Relaxed crystal structures

SrO (P63/mmc), relaxed in HSE06:
{"group": "P6_3/mmc", "cell": {"a": 3.591, "c": 12.178}, "sites": [["Sr", "2a", 0, 0, 0], ["Sr", "2d", "1/3", "2/3", 0.75], ["O", "4f", "1/3", "2/3", 0.1231]]}

Sr3GeO5 (P-43m), relaxed in HSE06:
{"group": "P-43m", "cell": {"a": 5.301}, "sites": [["Sr", "3c", 0, 0.5, 0.5], ["Ge", "1a", 0, 0, 0], ["O", "1b", 0.5, 0.5, 0.5], ["O", "4e", 0.1906, 0.1906, 0.1906]]}

Sr3GeO4(O2) (P-42m), relaxed in HSE06:
{"group": "P-42m", "cell": {"a": 5.239, "c": 5.886}, "sites": [["Sr", "1d", 0.5, 0.5, 0], ["Sr", "2f", 0.5, 0, 0.5], ["Ge", "1a", 0, 0, 0], ["O", "2h", 0.5, 0.5, 0.381], ["O", "4n", 0.1846, 0.1846, 0.1891]]}
